Relaxed structures: Fm-3m K2S(110) on Fm-3m RbI(110)

1 cell of K2S(110) on 1 of RbI(110), with [1-10] along [1-10]; the film is strained by −0.7% and −0.7% in the plane and +0.7% along its normal. The learned potential PET-MAD placed the film on the substrate, for up to three pairs of terminations. DFT then relaxed up to 6 Å on each side of the interface, with the rest of the substrate held and the rest of the film rigid, and the same atoms of each slab alone.

The interface (7 I, 14 K, 7 Rb and 7 S atoms), relaxed in r2SCAN+rVV10:
35
Lattice="5.1726 0 0 0 7.3152 0 0 0 48" pbc="T T F"
I 0.001 3.662 7.048
Rb 0.002 0 7.124
I 2.585 0.004 9.564
Rb 2.589 3.661 9.574
Rb 0 0 12.195
I 0 3.658 12.195
I 2.586 0 14.781
Rb 2.586 3.658 14.781
Rb 0 0 17.368
I 0 3.658 17.368
I 2.59 0.025 19.866
Rb 2.581 3.683 20.053
Rb 0.007 0.047 22.331
I 5.156 3.702 22.729
K 2.62 5.502 25.245
K 2.617 1.891 25.254
S 0.033 0.042 25.426
S 2.616 3.7 27.845
K 0.03 1.881 27.93
K 0.03 5.52 27.929
S 0.029 0.043 30.512
K 2.616 1.873 30.512
K 2.616 5.527 30.512
K 0.03 1.87 33.135
S 2.616 3.7 33.135
K 0.029 5.53 33.135
S 0.029 0.043 35.757
K 2.616 1.873 35.757
K 2.616 5.527 35.757
K 0.026 1.883 38.324
K 0.026 5.521 38.321
S 2.61 3.702 38.434
S 0.026 0.044 40.802
K 2.613 1.758 40.972
K 2.614 5.652 40.968

The strained slab of Fm-3m K2S(110) alone (14 K and 7 S atoms), relaxed in r2SCAN+rVV10:
21
Lattice="5.1726 0 0 0 7.3152 0 0 0 28.8" pbc="T T F"
K 2.612 1.752 6.563
K 2.613 5.646 6.565
S 0.025 0.039 6.732
S 2.61 3.697 9.1
K 0.026 1.878 9.21
K 0.026 5.516 9.213
S 0.029 0.039 11.777
K 2.615 1.869 11.777
K 2.615 5.524 11.777
K 0.029 1.866 14.4
S 2.615 3.696 14.399
K 0.029 5.527 14.399
S 0.029 0.039 17.022
K 2.615 1.869 17.022
K 2.615 5.524 17.022
K 0.026 1.879 19.588
K 0.025 5.517 19.585
S 2.609 3.698 19.699
S 0.025 0.041 22.067
K 2.612 1.754 22.237
K 2.613 5.648 22.233
